Relaxed structures from a DFT study of interstitial Ta in GeSi3 (P-4m2)

They can include metastable forms and reference structures, such as a clean host or a free molecule. Learned potentials proposed many of the starting structures, and made any amorphous part.

A periodic cell (Ge12Si36Ta, charge +3), relaxed in r2SCAN:
49
Lattice="-3.8855 -7.7711 -5.4926 3.8855 -7.7711 5.4926 -7.7711 3.8855 5.4926" pbc="T T T"
Si -1.943 -9.705 -2.731
Si -5.887 -5.825 -2.723
Si -1.939 -5.836 -2.601
Si -1.959 -11.667 -1.432
Si -5.82 -7.781 -1.399
Si -1.947 -7.813 -1.362
Si -5.804 -3.858 -1.418
Si -1.953 -3.854 -1.362
Ge -3.892 -11.638 -0.01
Ge -0.035 -11.604 -0.013
Ge -7.753 -7.769 0
Ge -3.898 -7.771 0.008
Ge -0.006 -7.771 0.014
Ge -7.73 -3.94 -0.03
Ge -3.898 -3.877 0.023
Ge -0.01 -3.876 0.016
Ge -0.071 -0.067 -0.01
Si -3.891 -9.71 1.409
Si 0.004 -9.711 1.425
Si -7.797 -5.841 1.415
Si -3.855 -5.834 1.39
Si -0.004 -5.822 1.392
Si -0.005 -1.954 1.444
Si -3.871 -1.937 1.397
Si -0.014 -13.622 1.507
Si -7.759 -1.89 1.509
Si -5.845 -9.734 2.716
Si -1.953 -9.708 2.736
Si -1.929 -5.81 2.739
Si 1.927 -5.827 2.726
Si -5.821 -5.731 2.675
Si 1.941 -9.734 2.751
Si -5.771 -1.952 2.774
Si -1.955 -1.943 2.76
Si -5.861 -11.781 4.025
Si -1.894 -7.764 4.036
Si 1.927 -7.772 4.036
Si -5.785 -7.658 4.035
Si -5.835 -3.887 4.132
Si -1.942 -3.881 4.083
Si -5.839 -0.015 4.13
Ta -5.815 -9.724 5.458
Ge 0.013 -7.781 5.48
Ge -3.798 -7.701 5.451
Ge -3.868 -3.886 5.487
Si 0.018 -5.818 6.84
Si -3.903 -5.813 6.903
Si -3.91 -1.953 6.893
Si -1.92 -5.939 8.166

A periodic cell (Ge12Si36Ta, charge +3, atomic moments summing to 1.1 μB), relaxed in r2SCAN:
49
Lattice="-3.8855 -7.7711 -5.4926 3.8855 -7.7711 5.4926 -7.7711 3.8855 5.4926" pbc="T T T"
Si -1.944 -9.715 -2.734
Si -5.891 -5.822 -2.704
Si -1.932 -5.829 -2.668
Si -1.963 -11.665 -1.424
Si -5.812 -7.79 -1.401
Si -1.943 -7.796 -1.394
Si -5.803 -3.851 -1.409
Si -1.944 -3.863 -1.392
Ge -3.895 -11.63 -0.009
Ge -0.04 -11.585 -0.007
Ge -7.749 -7.786 -0.005
Ge -3.887 -7.774 -0.002
Ge -0.014 -7.766 0.008
Ge -7.735 -3.95 -0.006
Ge -3.883 -3.887 0.011
Ge -0.009 -3.883 0.009
Ge -0.066 -0.07 0.012
Si -3.893 -9.704 1.417
Si 0.002 -9.693 1.431
Si -7.803 -5.864 1.408
Si -3.843 -5.839 1.384
Si -0.009 -5.824 1.393
Si -0.004 -1.968 1.443
Si -3.869 -1.947 1.397
Si -0.052 -13.598 1.477
Si -7.715 -1.928 1.474
Si -5.833 -9.727 2.733
Si -1.954 -9.705 2.74
Si -1.93 -5.814 2.747
Si 1.922 -5.823 2.733
Si -5.816 -5.737 2.654
Si 1.938 -9.717 2.756
Si -5.761 -1.951 2.793
Si -1.952 -1.951 2.76
Si -5.851 -11.801 4.049
Si -5.801 -7.631 4.049
Si -1.903 -7.768 4.051
Si 1.924 -7.759 4.054
Si -5.838 -3.899 4.132
Si -1.946 -3.883 4.091
Si -5.836 0.003 4.125
Ta -5.833 -9.718 5.44
Ge 0.009 -7.785 5.487
Ge -3.803 -7.719 5.484
Ge -3.87 -3.881 5.497
Si 0.023 -5.815 6.838
Si -3.915 -5.808 6.905
Si -3.905 -1.949 6.912
Si -1.924 -5.921 8.151

A periodic cell (Ge12Si36Ta, charge +1), relaxed in r2SCAN:
49
Lattice="-3.8855 -7.7711 -5.4926 3.8855 -7.7711 5.4926 -7.7711 3.8855 5.4926" pbc="T T T"
Si -1.954 -9.769 -2.763
Ta -3.891 -7.783 -2.805
Si -5.838 -5.742 -2.73
Si -1.984 -11.677 -1.426
Si -5.823 -3.863 -1.362
Si -1.984 -3.873 -1.435
Si -5.832 -7.772 -1.311
Si -1.932 -7.717 -1.35
Ge -3.868 -11.668 0.025
Ge -7.779 -3.877 0.013
Ge -3.876 -3.883 0.009
Ge -0.026 -0.044 0.009
Ge -3.855 -7.772 0.152
Si 0 -13.407 1.415
Si -3.874 -9.756 1.434
Si -0.014 -9.746 1.397
Si -7.774 -5.808 1.407
Si -3.873 -5.784 1.431
Si -0.008 -5.83 1.4
Si -0.024 -2.176 1.398
Si -7.75 -1.927 1.373
Si -3.871 -1.948 1.384
Si -5.831 -9.726 2.742
Si -5.823 -5.807 2.742
Si -5.81 -1.95 2.716
Si -9.669 -1.883 2.718
Si -1.935 -9.716 2.764
Si -1.928 -5.814 2.763
Si -1.95 -2.024 2.753
Si -5.786 -7.767 4.041
Si -5.806 0.004 4.016
Si -5.839 -11.649 4.109
Si -1.929 -7.763 4.074
Si 1.913 -7.788 4.083
Si -5.814 -3.876 4.074
Si -1.925 -3.902 4.128
Ge -7.762 -7.724 5.368
Ge -7.763 -0.089 5.36
Ge -3.87 -7.763 5.476
Ge -0.008 -7.769 5.504
Ge -7.74 -3.9 5.499
Ge -3.889 -3.894 5.494
Ge -3.929 0.007 5.506
Si -3.895 -5.831 6.884
Si -0.003 -5.832 6.905
Si -3.881 -1.957 6.887
Si -5.838 -5.829 8.221
Si -1.957 -5.806 8.231
Si -5.825 -1.956 8.23

A periodic cell (Ge12Si36Ta, charge +1, atomic moments summing to 1 μB), relaxed in r2SCAN:
49
Lattice="-3.8855 -7.7711 -5.4926 3.8855 -7.7711 5.4926 -7.7711 3.8855 5.4926" pbc="T T T"
Si -1.943 -9.711 -2.73
Si -5.878 -5.823 -2.717
Si -1.929 -5.829 -2.655
Si -1.951 -11.662 -1.422
Si -5.83 -7.778 -1.395
Si -1.944 -7.788 -1.388
Si -5.816 -3.861 -1.415
Si -1.94 -3.865 -1.385
Ge -3.888 -11.643 -0.006
Ge -0.03 -11.6 -0.002
Ge -7.769 -7.777 0.016
Ge -3.887 -7.774 0.004
Ge -0.005 -7.77 0.012
Ge -7.733 -3.934 -0.003
Ge -3.885 -3.874 0.005
Ge 0 -3.879 0.015
Ge -0.06 -0.08 0.01
Si -3.881 -9.709 1.399
Si 0.005 -9.705 1.418
Si -7.797 -5.842 1.411
Si -3.871 -5.825 1.383
Si 0.001 -5.824 1.391
Si 0 -1.964 1.439
Si -3.869 -1.937 1.389
Si -0.05 -13.633 1.47
Si -7.727 -1.913 1.477
Si -5.817 -9.733 2.72
Si -1.944 -9.708 2.737
Si 1.938 -9.725 2.75
Si -5.829 -5.766 2.698
Si -1.935 -5.815 2.737
Si 1.939 -5.829 2.74
Si -5.773 -1.94 2.78
Si -1.952 -1.944 2.759
Si -5.852 -11.754 4.039
Si -1.915 -7.763 4.043
Si -5.802 -7.679 4.026
Si 1.936 -7.777 4.056
Si -5.834 -3.889 4.111
Si -1.949 -3.887 4.088
Si -5.831 0.006 4.112
Ta -5.826 -9.714 5.488
Ge 0.007 -7.773 5.48
Ge -3.816 -7.719 5.467
Ge -3.881 -3.892 5.499
Si -3.905 -5.826 6.898
Si 0 -5.822 6.855
Si -3.894 -1.955 6.896
Si -1.94 -5.886 8.194

A periodic cell (Ge12Si36Ta, charge -1), relaxed in r2SCAN:
49
Lattice="-3.8855 -7.7711 -5.4926 3.8855 -7.7711 5.4926 -7.7711 3.8855 5.4926" pbc="T T T"
Si -1.936 -9.728 -2.721
Si -5.868 -5.856 -2.721
Si -1.939 -5.83 -2.68
Si -1.921 -11.673 -1.407
Si -5.835 -7.805 -1.382
Si -1.943 -7.785 -1.403
Si -5.813 -3.898 -1.419
Si -1.946 -3.892 -1.386
Ge -0.016 -11.602 0.042
Ge -3.873 -7.808 0.014
Ge -0.007 -7.782 0.023
Ge -7.715 -3.974 0.007
Ge -3.88 -3.893 0.013
Ge -0.003 -3.904 0.026
Ge -0.015 -0.098 0.047
Si -0.065 -13.625 1.447
Si -3.877 -9.739 1.412
Si 0.008 -9.709 1.435
Si -7.795 -5.867 1.412
Si -3.886 -5.854 1.397
Si 0.008 -5.842 1.409
Si -3.881 -1.959 1.403
Si 0.009 -1.987 1.444
Si -7.745 -1.942 1.445
Si -5.792 -9.771 2.737
Si -5.841 -5.828 2.732
Si -1.938 -5.844 2.749
Si -1.936 -9.727 2.751
Si 1.934 -9.728 2.776
Si -5.804 -1.963 2.776
Si -1.95 -1.973 2.765
Si -5.796 -11.776 4.048
Si -5.787 -7.728 4.045
Si -1.922 -7.786 4.063
Si 1.968 -7.792 4.092
Si -5.842 -3.919 4.103
Si -1.953 -3.916 4.1
Si -5.843 -0.015 4.103
Ta -5.829 -9.737 5.496
Ge 0.016 -7.79 5.494
Ge -3.813 -7.734 5.502
Ge -3.894 -3.907 5.514
Ge 0.012 -3.894 5.49
Ge -3.904 -0.034 5.521
Si -3.92 -5.842 6.908
Si -0.024 -5.84 6.878
Si -3.88 -1.974 6.906
Si -1.972 -5.883 8.221
Si -5.815 -1.962 8.256

A periodic cell (Ge12Si36Ta, charge -1, atomic moments summing to 0.8 μB), relaxed in r2SCAN:
49
Lattice="-3.8855 -7.7711 -5.4926 3.8855 -7.7711 5.4926 -7.7711 3.8855 5.4926" pbc="T T T"
Si -1.936 -9.722 -2.721
Si -5.866 -5.817 -2.722
Si -1.932 -5.83 -2.669
Si -1.927 -11.666 -1.401
Si -5.834 -7.77 -1.406
Si -1.946 -7.783 -1.401
Si -5.827 -3.864 -1.404
Si -1.925 -3.868 -1.41
Ge -3.881 -11.639 0.004
Ge -7.76 -7.784 0.029
Ge -3.887 -7.778 0.004
Ge -0.008 -7.779 0.018
Ge -7.75 -3.939 0.015
Ge -3.866 -3.868 -0.006
Ge -0.056 -0.082 0.02
Si -3.901 -9.703 1.425
Si 0.009 -9.719 1.408
Si -7.802 -5.845 1.404
Si -3.882 -5.818 1.381
Si 0.002 -5.828 1.389
Si 0.01 -1.968 1.433
Si -7.73 -1.918 1.443
Si -3.881 -1.934 1.395
Si -0.052 -13.647 1.483
Si -1.939 -9.714 2.744
Si -5.834 -5.772 2.693
Si -1.941 -5.815 2.737
Si -5.842 -9.734 2.753
Si 1.938 -5.832 2.752
Si -5.8 -1.93 2.775
Si -1.946 -1.941 2.751
Si -5.876 -11.759 4.037
Si -1.921 -7.762 4.05
Si -5.774 -7.665 3.987
Si 1.94 -7.782 4.059
Si -5.848 -3.887 4.098
Si -1.95 -3.882 4.088
Si -5.814 0.013 4.105
Ta -5.838 -9.708 5.487
Ge 0.011 -7.775 5.487
Ge -7.749 -7.73 5.488
Ge -3.827 -7.711 5.47
Ge -3.894 -3.881 5.5
Ge -7.757 0.005 5.503
Si -3.902 -5.819 6.886
Si -0.005 -5.826 6.861
Si -3.901 -1.955 6.91
Si -1.942 -5.868 8.2
Si -5.826 -5.834 8.235

A periodic cell (Ge12Si36Ta, charge -3), relaxed in r2SCAN:
49
Lattice="-3.8855 -7.7711 -5.4926 3.8855 -7.7711 5.4926 -7.7711 3.8855 5.4926" pbc="T T T"
Si -1.928 -9.719 -2.721
Si -5.862 -5.828 -2.729
Si -1.922 -5.828 -2.682
Si -1.93 -11.661 -1.414
Si -5.836 -7.769 -1.418
Si -1.929 -7.774 -1.409
Si -5.829 -3.874 -1.425
Si -1.928 -3.866 -1.428
Ge -3.881 -11.646 0.006
Ge -7.762 -7.781 0.038
Ge -3.873 -7.775 0.002
Ge 0.009 -7.782 0.028
Ge -7.73 -3.944 0.033
Ge -3.859 -3.861 -0.03
Ge 0.005 -3.868 0.017
Ge -0.023 -0.034 0.051
Si -3.904 -9.708 1.42
Si -0.001 -9.719 1.421
Si -7.782 -5.852 1.429
Si -3.878 -5.798 1.377
Si 0.004 -5.822 1.395
Si -7.723 -1.947 1.444
Si -3.886 -1.944 1.398
Si 0.022 -1.945 1.424
Si -0.048 -13.562 1.511
Si -5.849 -9.753 2.721
Si -1.944 -9.717 2.748
Si 1.944 -9.709 2.748
Si -5.8 -5.791 2.707
Si -1.942 -5.822 2.74
Si -1.937 -1.942 2.746
Si 1.946 -5.836 2.754
Si -5.797 -1.95 2.779
Si -5.878 -7.719 3.918
Si -5.818 -11.735 4.021
Si -1.947 -7.769 4.065
Si 1.962 -7.778 4.073
Si -5.832 -3.904 4.096
Si -1.952 -3.885 4.086
Si -5.821 0.008 4.107
Ta -5.849 -9.704 5.501
Ge 0.012 -7.774 5.499
Ge -7.758 -7.697 5.466
Ge -3.872 -7.739 5.473
Ge -3.892 -3.898 5.507
Si -3.914 -5.844 6.88
Si -0.029 -5.826 6.883
Si -3.909 -1.953 6.903
Si -1.972 -5.861 8.225

A periodic cell (Ge12Si36Ta, charge -3, atomic moments summing to 0.7 μB), relaxed in r2SCAN:
49
Lattice="-3.8855 -7.7711 -5.4926 3.8855 -7.7711 5.4926 -7.7711 3.8855 5.4926" pbc="T T T"
Si -1.933 -9.708 -2.73
Si -5.867 -5.839 -2.725
Si -1.935 -11.658 -1.417
Si -5.84 -7.776 -1.399
Si -1.943 -7.748 -1.429
Si -5.816 -3.879 -1.431
Si -1.935 -3.885 -1.429
Ge -3.883 -11.654 0.006
Ge -0.02 -11.609 0.004
Ge -7.771 -7.777 0.044
Ge -3.873 -7.777 0.005
Ge -0.004 -7.77 0.012
Ge -7.715 -3.93 0.011
Ge -3.863 -3.867 -0.016
Ge 0.001 -3.872 0.01
Ge -0.04 -0.033 0.034
Si -3.908 -9.713 1.414
Si -0.004 -9.712 1.41
Si -7.774 -5.834 1.423
Si -3.889 -5.813 1.386
Si 0.001 -5.819 1.391
Si -7.683 -1.936 1.428
Si -3.879 -1.94 1.397
Si 0.013 -1.943 1.421
Si -0.089 -13.586 1.458
Si -5.829 -9.738 2.746
Si -1.946 -9.715 2.74
Si 1.934 -9.716 2.749
Si -5.814 -5.789 2.746
Si -1.942 -5.82 2.741
Si 1.947 -5.833 2.75
Si -9.695 -1.932 2.757
Si -5.787 -1.937 2.791
Si -1.94 -1.948 2.754
Si -5.826 -11.725 4.012
Si -5.833 -7.712 3.967
Si -1.939 -7.773 4.055
Si 1.95 -7.779 4.069
Si -5.828 -3.886 4.102
Si -1.954 -3.89 4.087
Si -5.82 0.002 4.109
Ta -5.834 -9.707 5.499
Ge 0.006 -7.775 5.494
Ge -3.829 -7.749 5.489
Ge -3.888 -3.902 5.517
Si -3.907 -5.847 6.896
Si -0.036 -5.832 6.886
Si -3.886 -1.958 6.908
Si -1.974 -5.863 8.244

A periodic cell (Ge12Si36Ta, charge +5), relaxed in r2SCAN:
49
Lattice="-3.8855 -7.7711 -5.4926 3.8855 -7.7711 5.4926 -7.7711 3.8855 5.4926" pbc="T T T"
Si -1.944 -9.729 -2.733
Si -5.917 -5.859 -2.675
Si -1.931 -5.851 -2.649
Si -1.967 -11.689 -1.432
Si -5.815 -7.822 -1.381
Si -1.949 -7.819 -1.376
Si -5.785 -3.874 -1.409
Si -1.943 -3.879 -1.376
Ge -0.06 -11.61 0
Ge -3.896 -7.781 0.009
Ge -0.019 -7.773 0.014
Ge -7.705 -3.964 0.007
Ge -3.884 -3.92 0.025
Ge -0.015 -3.914 0.021
Ge -0.093 -0.081 0.035
Si -3.854 -9.737 1.389
Si 0.01 -9.7 1.432
Si -7.79 -5.882 1.43
Si -3.845 -5.859 1.408
Si -0.017 -5.846 1.418
Si -3.86 -1.969 1.403
Si -0.06 -13.605 1.511
Si -0.008 -1.989 1.456
Si -7.697 -1.945 1.491
Si -5.812 -9.747 2.652
Si -1.945 -9.732 2.738
Si 1.924 -5.844 2.732
Si -5.813 -5.748 2.686
Si 1.941 -9.736 2.766
Si -1.936 -5.836 2.76
Si -5.722 -1.977 2.82
Si -1.949 -1.978 2.773
Si -5.849 -11.768 4.029
Si -5.787 -7.709 4.028
Si -1.9 -7.798 4.059
Si 1.903 -7.766 4.068
Si -1.939 -3.906 4.099
Si -5.838 -3.913 4.166
Si -5.839 -0.027 4.158
Ta -5.845 -9.744 5.456
Ge -0.006 -7.803 5.507
Ge -3.79 -7.736 5.506
Ge -3.854 -3.913 5.501
Ge -0.002 -3.9 5.48
Ge -3.861 -0.031 5.498
Si -3.905 -5.825 6.935
Si 0.016 -5.836 6.86
Si -3.917 -1.971 6.906
Si -1.924 -5.957 8.188

A periodic cell (Ge12Si36Ta, charge +5, atomic moments summing to 1.1 μB), relaxed in r2SCAN:
49
Lattice="-3.8855 -7.7711 -5.4926 3.8855 -7.7711 5.4926 -7.7711 3.8855 5.4926" pbc="T T T"
Ta -3.897 -7.783 -2.777
Si -5.861 -5.782 -2.744
Si -1.973 -11.685 -1.404
Si -5.814 -3.862 -1.383
Si -1.984 -3.86 -1.411
Si -5.908 -7.755 -1.286
Si -1.871 -7.758 -1.325
Ge -7.766 -3.879 -0.018
Ge -3.883 -3.875 -0.001
Ge -3.883 -7.775 0.113
Si 0.017 -13.48 1.336
Si -0.011 -2.079 1.335
Si -3.885 -9.758 1.436
Si -0.007 -9.721 1.445
Si -7.743 -5.789 1.408
Si -3.882 -5.788 1.427
Si -0.012 -5.845 1.441
Si -7.737 -1.947 1.378
Si -3.9 -1.922 1.382
Si -5.833 -9.721 2.743
Si -1.945 -9.704 2.746
Si -9.679 -5.876 2.728
Si -5.822 -5.835 2.748
Si -1.949 -5.832 2.747
Si -5.822 -1.951 2.733
Si -9.658 -1.902 2.729
Si -1.996 -1.971 2.759
Si -5.814 0.006 4.046
Si -5.802 -11.658 4.089
Si -5.782 -7.779 4.08
Si -1.95 -7.768 4.096
Si 1.898 -7.779 4.079
Si -5.798 -3.889 4.075
Si -1.933 -3.9 4.115
Ge -7.763 -7.663 5.389
Ge -7.777 -0.127 5.393
Ge -3.873 -7.768 5.486
Ge -0.014 -7.76 5.47
Ge -7.671 -3.901 5.529
Ge -3.88 -3.897 5.48
Ge 0.002 -3.895 5.49
Ge -3.996 -0.002 5.569
Si -3.879 -5.829 6.892
Si -0.011 -5.841 6.892
Si -3.875 -1.981 6.913
Si -5.808 -5.821 8.215
Si -1.949 -5.812 8.223
Si -5.817 -1.955 8.221
Ge -3.899 -3.903 10.895

A periodic cell (Ge12Si36Ta, charge -2, atomic moments summing to 0.3 μB), relaxed in r2SCAN:
49
Lattice="-3.8855 -7.7711 -5.4926 3.8855 -7.7711 5.4926 -7.7711 3.8855 5.4926" pbc="T T T"
Si -1.933 -9.734 -2.717
Si -5.862 -5.855 -2.719
Si -1.935 -5.838 -2.678
Si -1.917 -11.677 -1.404
Si -5.836 -7.799 -1.392
Si -1.941 -7.789 -1.401
Si -5.819 -3.898 -1.417
Si -1.936 -3.888 -1.403
Ge -3.871 -11.665 0.006
Ge 0.009 -11.613 0.018
Ge -3.875 -7.801 0.017
Ge -0.004 -7.796 0.033
Ge -7.722 -3.963 0.021
Ge -3.868 -3.889 -0.001
Ge 0.001 -3.896 0.025
Ge -0.023 -0.078 0.047
Si -3.889 -9.733 1.421
Si 0.006 -9.729 1.431
Si -7.793 -5.866 1.418
Si -3.886 -5.839 1.397
Si 0.005 -5.843 1.406
Si -7.733 -1.957 1.449
Si -3.886 -1.96 1.406
Si 0.014 -1.975 1.438
Si -0.06 -13.615 1.479
Si -5.819 -9.775 2.734
Si -5.83 -5.825 2.725
Si -1.938 -9.733 2.753
Si 1.939 -9.728 2.767
Si 1.95 -5.852 2.764
Si -1.94 -5.845 2.751
Si -5.802 -1.967 2.786
Si -1.946 -1.968 2.759
Si -5.816 -11.763 4.037
Si -5.795 -7.731 3.994
Si -1.93 -7.789 4.068
Si 1.962 -7.795 4.087
Si -5.843 -3.925 4.108
Si -1.95 -3.91 4.098
Si -5.831 -0.014 4.111
Ta -5.834 -9.729 5.502
Ge 0.015 -7.792 5.504
Ge -3.831 -7.743 5.498
Ge -3.892 -3.91 5.515
Ge -3.89 -0.033 5.531
Si -3.914 -5.849 6.903
Si -0.024 -5.844 6.885
Si -3.894 -1.974 6.912
Si -1.97 -5.884 8.23

A periodic cell (Ge12Si36Ta, charge -2, atomic moments summing to 1.1 μB), relaxed in r2SCAN:
49
Lattice="-3.8855 -7.7711 -5.4926 3.8855 -7.7711 5.4926 -7.7711 3.8855 5.4926" pbc="T T T"
Si -1.928 -9.736 -2.711
Si -5.881 -5.844 -2.7
Si -1.93 -5.841 -2.711
Si -1.931 -11.69 -1.397
Si -5.836 -7.789 -1.385
Si -1.946 -7.778 -1.408
Si -5.809 -3.888 -1.407
Si -1.923 -3.905 -1.412
Ge -3.882 -11.674 0.025
Ge -3.878 -7.792 0.02
Ge -0.006 -7.803 0.02
Ge -7.707 -3.971 0.025
Ge -3.854 -3.889 -0.002
Ge 0.013 -3.904 0.02
Ge -0.064 -0.067 0.04
Ge -7.762 -7.802 0.053
Si -0.001 -9.759 1.406
Si -3.912 -9.728 1.43
Si -7.771 -5.863 1.44
Si 0.001 -5.855 1.402
Si -3.881 -5.828 1.399
Si -7.686 -1.973 1.441
Si -3.873 -1.958 1.408
Si 0.017 -1.977 1.437
Si -0.09 -13.682 1.502
Si -1.945 -9.736 2.747
Si 1.94 -9.747 2.747
Si -5.81 -5.758 2.745
Si -5.846 -9.716 2.76
Si 1.943 -5.858 2.756
Si -1.939 -5.832 2.752
Si -1.935 -1.959 2.765
Si -5.785 -1.936 2.798
Si -5.81 -7.702 3.941
Si -5.835 -11.739 4.032
Si -1.934 -7.79 4.059
Si 1.933 -7.806 4.072
Si -5.829 -3.874 4.116
Si -1.948 -3.902 4.102
Si -5.809 -0.005 4.122
Ta -5.831 -9.732 5.505
Ge -7.759 -7.798 5.491
Ge -3.842 -7.77 5.471
Ge -0.002 -7.794 5.507
Ge -3.886 -3.925 5.522
Si -3.9 -5.873 6.896
Si -0.029 -5.849 6.895
Si -3.891 -1.985 6.917
Si -1.964 -5.875 8.246

A periodic cell (Ge12Si36Ta, atomic moments summing to 0.5 μB), relaxed in r2SCAN:
49
Lattice="-3.8855 -7.7711 -5.4926 3.8855 -7.7711 5.4926 -7.7711 3.8855 5.4926" pbc="T T T"
Si -1.948 -9.746 -2.753
Ta -3.886 -7.778 -2.763
Si -5.833 -5.771 -2.73
Si -1.981 -11.664 -1.429
Si -1.902 -7.725 -1.354
Si -5.816 -3.874 -1.384
Si -1.983 -3.884 -1.429
Si -5.865 -7.784 -1.321
Ge -3.87 -11.669 0.022
Ge -7.764 -3.879 0.001
Ge -3.883 -3.88 0.012
Ge -3.859 -7.769 0.121
Si -0.018 -2.084 1.347
Si 0.001 -13.489 1.354
Si -3.877 -9.743 1.421
Si -0.011 -9.745 1.408
Si -7.778 -5.805 1.408
Si -3.875 -5.793 1.424
Si -0.008 -5.826 1.407
Si -7.759 -1.934 1.375
Si -3.868 -1.948 1.396
Si -5.825 -9.721 2.741
Si 1.936 -9.718 2.739
Si -5.822 -5.808 2.742
Si 1.935 -5.836 2.748
Si -9.674 -1.901 2.728
Si -5.817 -1.944 2.725
Si -1.94 -9.715 2.763
Si -1.933 -5.817 2.765
Si -1.948 -2.003 2.768
Si -5.829 0.004 4.039
Si -5.818 -11.651 4.086
Si -5.803 -7.766 4.055
Si -1.933 -7.765 4.076
Si 1.915 -7.783 4.072
Si -5.813 -3.876 4.075
Si -1.92 -3.898 4.114
Ge -7.776 -7.73 5.407
Ge -7.784 -0.07 5.409
Ge -3.874 -7.766 5.482
Ge -0.002 -7.773 5.504
Ge -7.73 -3.898 5.52
Ge -3.882 -3.894 5.49
Ge -3.936 0.007 5.521
Si -3.893 -5.832 6.889
Si 0.008 -5.835 6.901
Si -3.889 -1.96 6.894
Si -1.946 -5.814 8.23
Ge -3.89 -3.929 10.934

A periodic cell (Ge12Si36Ta, charge +2, atomic moments summing to 1.5 μB), relaxed in r2SCAN:
49
Lattice="-3.8855 -7.7711 -5.4926 3.8855 -7.7711 5.4926 -7.7711 3.8855 5.4926" pbc="T T T"
Ta -3.895 -7.772 -2.762
Si -5.859 -5.786 -2.742
Si -1.972 -11.67 -1.407
Si -5.816 -3.869 -1.393
Si -1.979 -3.882 -1.411
Si -5.919 -7.767 -1.315
Si -1.851 -7.766 -1.334
Ge -3.882 -11.66 0.012
Ge -7.763 -3.881 -0.01
Ge -3.889 -3.879 0.01
Ge -3.869 -7.767 0.094
Si 0.004 -13.511 1.309
Si -0.014 -2.046 1.318
Si -3.881 -9.742 1.415
Si -0.003 -9.728 1.431
Si -7.758 -5.798 1.398
Si -3.882 -5.794 1.417
Si -0.006 -5.829 1.432
Si -7.75 -1.945 1.371
Si -3.897 -1.933 1.385
Si -5.827 -9.713 2.746
Si -9.688 -5.86 2.743
Si -5.824 -5.823 2.75
Si -9.667 -1.923 2.738
Si -5.827 -1.949 2.741
Si -1.944 -9.707 2.756
Si -1.945 -5.826 2.761
Si 1.944 -5.832 2.751
Si -1.984 -1.978 2.765
Si -5.827 0.002 4.05
Si -5.795 -11.66 4.064
Si -5.796 -7.772 4.069
Si -1.944 -7.768 4.087
Si 1.903 -7.779 4.07
Si -5.799 -3.884 4.076
Si -1.931 -3.897 4.11
Ge -7.765 -7.692 5.418
Ge -7.782 -0.09 5.426
Ge -3.877 -7.765 5.493
Ge -0.01 -7.769 5.491
Ge -7.683 -3.891 5.547
Ge -3.878 -3.894 5.498
Ge -3.969 -0.004 5.558
Si -3.882 -5.832 6.886
Si -0.006 -5.837 6.878
Si -3.885 -1.971 6.907
Si -5.815 -5.835 8.235
Si -1.942 -5.825 8.226
Ge -3.882 -3.912 10.88

A periodic cell (Ge12Si36Ta, charge +4, atomic moments summing to 0.5 μB), relaxed in r2SCAN:
49
Lattice="-3.8855 -7.7711 -5.4926 3.8855 -7.7711 5.4926 -7.7711 3.8855 5.4926" pbc="T T T"
Si -1.946 -9.705 -2.74
Si -5.909 -5.83 -2.699
Si -1.936 -5.835 -2.648
Si -1.96 -11.666 -1.44
Si -5.811 -7.794 -1.397
Si -1.951 -7.804 -1.38
Si -1.951 -3.862 -1.38
Si -5.791 -3.85 -1.418
Ge -3.886 -11.63 -0.019
Ge -0.041 -11.6 -0.017
Ge -7.747 -7.776 -0.009
Ge -3.894 -7.767 0.006
Ge -0.018 -7.765 0.008
Ge -7.721 -3.94 -0.023
Ge -3.889 -3.894 0.019
Ge -0.018 -3.881 0.011
Ge -0.079 -0.051 0.01
Si -3.888 -9.71 1.407
Si 0.003 -9.702 1.424
Si -7.798 -5.852 1.413
Si -3.844 -5.841 1.401
Si -0.011 -5.824 1.397
Si -0.009 -1.955 1.445
Si -3.866 -1.945 1.394
Si -0.048 -13.592 1.505
Si -7.719 -1.916 1.5
Si -5.839 -9.731 2.695
Si -1.954 -9.707 2.729
Si 1.923 -5.823 2.722
Si -5.819 -5.723 2.667
Si 1.935 -9.726 2.756
Si -1.927 -5.811 2.751
Si -5.742 -1.957 2.796
Si -1.955 -1.952 2.761
Si -5.854 -11.774 4.024
Si -1.896 -7.774 4.044
Si 1.918 -7.756 4.045
Si -5.788 -7.665 4.027
Si -1.94 -3.881 4.09
Si -5.841 -0.01 4.141
Si -5.837 -3.894 4.151
Ta -5.828 -9.725 5.449
Ge 0.006 -7.782 5.487
Ge -3.797 -7.716 5.475
Ge -3.859 -3.887 5.494
Si 0.02 -5.809 6.838
Si -3.912 -5.811 6.916
Si -3.915 -1.948 6.898
Si -1.923 -5.944 8.162

A periodic cell (Ge12Si36Ta, charge +2, atomic moments summing to 1.5 μB), relaxed in r2SCAN:
49
Lattice="-3.8855 -7.7711 -5.4926 3.8855 -7.7711 5.4926 -7.7711 3.8855 5.4926" pbc="T T T"
Si -1.917 -5.919 -2.65
Si -5.822 -5.828 -2.702
Si -2.023 -11.651 -1.461
Si -5.806 -7.781 -1.391
Si -5.8 -3.89 -1.382
Si -1.927 -7.843 -1.326
Si -1.921 -3.866 -1.324
Ge -0.096 -11.667 -0.074
Ge -3.893 -11.663 0.026
Ge -7.737 -7.779 0.016
Ge -3.888 -7.778 0.035
Ge -11.593 -3.89 0.015
Ge -7.746 -3.904 0.002
Ge -3.881 -3.891 0.032
Si -0.013 -13.633 1.438
Si -3.865 -9.725 1.41
Si 0.012 -9.676 1.427
Si -7.736 -5.839 1.403
Si -3.861 -5.838 1.415
Si 0.026 -5.827 1.399
Si -7.714 -1.998 1.43
Si -3.855 -1.954 1.422
Si 0.013 -1.941 1.408
Si -9.684 -5.812 2.721
Si -1.913 -5.808 2.739
Si -5.8 -9.745 2.754
Si -1.927 -9.75 2.755
Si 1.983 -9.62 2.839
Si -5.803 -5.813 2.753
Si -5.786 -1.936 2.778
Si -1.916 -1.944 2.762
Si -5.81 -7.778 4.036
Si -1.807 -7.776 4.024
Si -5.791 -11.666 4.096
Si -5.799 -3.886 4.09
Si -1.922 -3.885 4.091
Si -5.788 -0.003 4.107
Si 1.987 -7.694 4.155
Ge -3.725 -7.776 5.411
Ge 0.041 -7.779 5.543
Ge -7.717 -3.875 5.499
Ge -3.864 -3.875 5.486
Ge -7.714 0.004 5.509
Ta -5.789 -7.777 6.884
Si -3.818 -5.788 6.904
Si 0.029 -5.828 6.91
Si -3.848 -1.947 6.896
Si -5.795 -1.947 8.217
Si -1.899 -5.841 8.27
